Relaxed surfaces of Mo3GaSi5 (C2)

Miller indices refer to the conventional cell with roughly a = 4.7 Å, b = 8.1 Å, c = 6.6 Å, beta = 90.0°. A slab's termination, or an adsorbate's site, needn't be the most stable one. Unless it was free, the lattice is the bulk crystal's, which may come from another functional.

A (001) slab (2 Ga, 6 Mo and 10 Si atoms), relaxed in r2SCAN with the first 9 atoms held:
18
Lattice="4.6516 0 0 2.3191 4.0322 0 0 0 25.4751" pbc="T T F"
Si 4.731 1.328 6
Si 2.278 2.636 6.018
Mo 4.658 3.995 6.199
Si 3.532 0.694 8.203
Mo 1.163 1.991 8.226
Si 3.485 3.266 8.232
Ga 2.366 1.303 10.41
Si 4.667 2.634 10.41
Mo 2.35 3.985 10.41
Si 4.639 1.288 12.567
Si 2.409 2.626 12.589
Mo 4.684 3.95 12.624
Mo 1.195 1.944 14.678
Si 3.515 0.666 14.778
Si 3.53 3.23 14.78
Mo 2.361 3.95 16.788
Si 4.742 2.587 16.917
Ga 2.358 1.255 17.081

A (001) slab with H added as an adsorbate (6 Ga, 1 H, 18 Mo and 30 Si atoms), relaxed in r2SCAN with the first 27 atoms held:
55
Lattice="6.9707 4.0322 0 -0.0133 8.0645 0 0 0 25.4751" pbc="T T F"
Si 0.079 1.328 6
Si 2.278 2.636 6.018
Si 2.398 5.361 6
Si 4.597 6.668 6.018
Si 4.717 9.393 6
Si 6.917 10.7 6.018
Mo 0.006 3.995 6.199
Mo 4.658 3.995 6.199
Mo 2.325 8.027 6.199
Mo 1.163 1.991 8.226
Si 3.485 3.266 8.232
Si 1.2 4.727 8.203
Si 5.851 4.727 8.203
Mo 3.483 6.023 8.226
Si 1.153 7.298 8.232
Si 5.804 7.298 8.232
Si 3.519 8.759 8.203
Mo 5.802 10.055 8.226
Si 0.015 2.634 10.41
Mo 2.35 3.985 10.41
Ga 0.033 5.335 10.41
Ga 4.685 5.335 10.41
Si 2.335 6.667 10.41
Mo 0.018 8.017 10.41
Mo 4.67 8.017 10.41
Ga 2.352 9.368 10.41
Si 4.654 10.699 10.41
Si 2.404 2.625 12.591
Mo 0.034 3.948 12.624
Mo 4.68 3.953 12.62
Si 2.304 5.32 12.566
Si 6.958 5.32 12.571
Si 0.081 6.659 12.59
Si 4.73 6.656 12.584
Mo 2.35 7.98 12.625
Si 4.623 9.353 12.565
Mo 1.193 1.943 14.69
Mo 3.521 5.972 14.669
Mo 5.833 10.014 14.666
Si 3.533 3.227 14.772
Si 1.178 4.701 14.779
Si 5.85 4.678 14.783
Si 1.182 7.267 14.797
Si 5.835 7.265 14.768
Si 3.498 8.731 14.768
Mo 2.365 3.944 16.783
Mo 4.666 7.994 16.786
Si 0.072 2.692 16.893
Si 2.453 6.596 16.92
Mo 0.057 7.996 16.855
Si 4.736 10.671 16.902
Ga 0.034 5.328 17.109
Ga 4.694 5.298 17.083
Ga 2.34 9.34 17.116
H 0.796 0.527 18.371

A (001) slab with H added as an adsorbate (6 Ga, 1 H, 18 Mo and 30 Si atoms), relaxed in r2SCAN with the first 27 atoms held:
55
Lattice="6.9707 4.0322 0 -0.0133 8.0645 0 0 0 25.4751" pbc="T T F"
Ga 0.024 5.284 5.892
Ga 4.676 5.284 5.892
Ga 2.343 9.317 5.892
Si 0.087 2.586 6.053
Si 2.406 6.618 6.053
Si 4.725 10.65 6.053
Mo 2.358 3.947 6.182
Mo 0.025 7.979 6.182
Mo 4.677 7.979 6.182
Si 3.527 3.227 8.192
Si 1.183 4.696 8.196
Si 5.834 4.696 8.196
Si 1.195 7.259 8.192
Si 5.846 7.259 8.192
Si 3.502 8.728 8.196
Mo 1.193 1.942 8.29
Mo 3.512 5.974 8.29
Mo 5.831 10.006 8.29
Mo 0.03 3.947 10.347
Mo 4.681 3.947 10.347
Mo 2.349 7.98 10.347
Si 0 1.295 10.41
Si 2.397 2.615 10.381
Si 2.319 5.328 10.41
Si 0.064 6.647 10.381
Si 4.716 6.647 10.381
Si 4.638 9.36 10.41
Si 0.002 2.637 12.568
Mo 2.35 3.981 12.551
Ga 0.039 5.328 12.565
Ga 4.694 5.328 12.559
Si 2.324 6.667 12.57
Mo 0.023 8.016 12.553
Mo 4.673 8.015 12.557
Ga 2.361 9.359 12.563
Si 4.638 10.701 12.566
Mo 1.165 1.994 14.733
Si 3.496 3.284 14.746
Mo 3.489 6.011 14.74
Si 1.155 7.301 14.744
Si 5.805 7.297 14.743
Mo 5.796 10.073 14.739
Si 1.202 4.727 14.772
Si 5.842 4.716 14.778
Si 3.521 8.766 14.77
Mo 0.003 4.003 16.779
Mo 2.329 8.031 16.778
Si 2.283 2.643 16.945
Mo 4.662 4.001 16.852
Si 0.078 1.333 16.963
Si 2.397 5.381 16.973
Si 4.592 6.681 16.952
Si 4.722 9.387 16.966
Si 6.92 10.692 16.954
H 4.682 4.018 18.588

A (001) slab with H added as an adsorbate (6 Ga, 1 H, 18 Mo and 30 Si atoms), relaxed in r2SCAN with the first 27 atoms held:
55
Lattice="6.9707 4.0322 0 -0.0133 8.0645 0 0 0 25.4751" pbc="T T F"
Ga 0.024 5.284 5.892
Ga 4.676 5.284 5.892
Ga 2.343 9.317 5.892
Si 0.087 2.586 6.053
Si 2.406 6.618 6.053
Si 4.725 10.65 6.053
Mo 2.358 3.947 6.182
Mo 0.025 7.979 6.182
Mo 4.677 7.979 6.182
Si 3.527 3.227 8.192
Si 1.183 4.696 8.196
Si 5.834 4.696 8.196
Si 1.195 7.259 8.192
Si 5.846 7.259 8.192
Si 3.502 8.728 8.196
Mo 1.193 1.942 8.29
Mo 3.512 5.974 8.29
Mo 5.831 10.006 8.29
Mo 0.03 3.947 10.347
Mo 4.681 3.947 10.347
Mo 2.349 7.98 10.347
Si 0 1.295 10.41
Si 2.397 2.615 10.381
Si 2.319 5.328 10.41
Si 0.064 6.647 10.381
Si 4.716 6.647 10.381
Si 4.638 9.36 10.41
Si 0.002 2.642 12.565
Mo 2.353 3.986 12.555
Ga 0.034 5.329 12.57
Ga 4.691 5.327 12.562
Si 2.322 6.668 12.557
Mo 0.015 8.013 12.562
Mo 4.672 8.015 12.558
Ga 2.357 9.361 12.553
Si 4.65 10.704 12.571
Mo 1.166 1.999 14.728
Si 3.484 3.268 14.734
Mo 3.472 6.025 14.733
Si 1.173 7.315 14.726
Si 5.81 7.301 14.746
Si 3.514 8.759 14.743
Si 1.189 4.719 14.777
Si 5.854 4.729 14.77
Mo 5.804 10.053 14.778
Mo 4.655 3.994 16.774
Mo 6.957 8.044 16.797
Mo 2.352 8.058 16.77
Si 2.274 2.678 16.933
Si 4.582 6.642 16.938
Si 0.007 6.81 16.916
Si 0.067 1.379 16.975
Si 2.372 5.381 16.974
Si 4.642 9.442 16.985
H 5.871 8.921 18.054

A (001) slab (6 Ga, 18 Mo and 30 Si atoms), relaxed in r2SCAN with the first 27 atoms held:
54
Lattice="6.9707 4.0322 0 -0.0133 8.0645 0 0 0 25.4751" pbc="T T F"
Si 0.079 1.328 6
Si 2.278 2.636 6.018
Si 2.398 5.361 6
Si 4.597 6.668 6.018
Si 4.717 9.393 6
Si 6.917 10.7 6.018
Mo 0.006 3.995 6.199
Mo 4.658 3.995 6.199
Mo 2.325 8.027 6.199
Mo 1.163 1.991 8.226
Si 3.485 3.266 8.232
Si 1.2 4.727 8.203
Si 5.851 4.727 8.203
Mo 3.483 6.023 8.226
Si 1.153 7.298 8.232
Si 5.804 7.298 8.232
Si 3.519 8.759 8.203
Mo 5.802 10.055 8.226
Si 0.015 2.634 10.41
Mo 2.35 3.985 10.41
Ga 0.033 5.335 10.41
Ga 4.685 5.335 10.41
Si 2.335 6.667 10.41
Mo 0.018 8.017 10.41
Mo 4.67 8.017 10.41
Ga 2.352 9.368 10.41
Si 4.654 10.699 10.41
Si 2.41 2.627 12.59
Mo 0.034 3.95 12.625
Mo 4.685 3.95 12.625
Si 2.307 5.319 12.567
Si 6.959 5.319 12.567
Si 0.078 6.659 12.589
Si 4.729 6.659 12.589
Mo 2.352 7.982 12.625
Si 4.627 9.352 12.567
Mo 1.196 1.942 14.678
Mo 3.516 5.975 14.678
Mo 5.835 10.008 14.678
Si 3.531 3.229 14.78
Si 1.184 4.698 14.778
Si 5.836 4.697 14.777
Si 1.198 7.26 14.78
Si 5.85 7.261 14.78
Si 3.504 8.73 14.777
Mo 2.361 3.949 16.789
Mo 0.029 7.982 16.788
Mo 4.681 7.982 16.789
Si 0.093 2.584 16.916
Si 2.412 6.616 16.916
Si 4.731 10.647 16.916
Ga 0.025 5.292 17.083
Ga 4.678 5.289 17.081
Ga 2.344 9.321 17.08
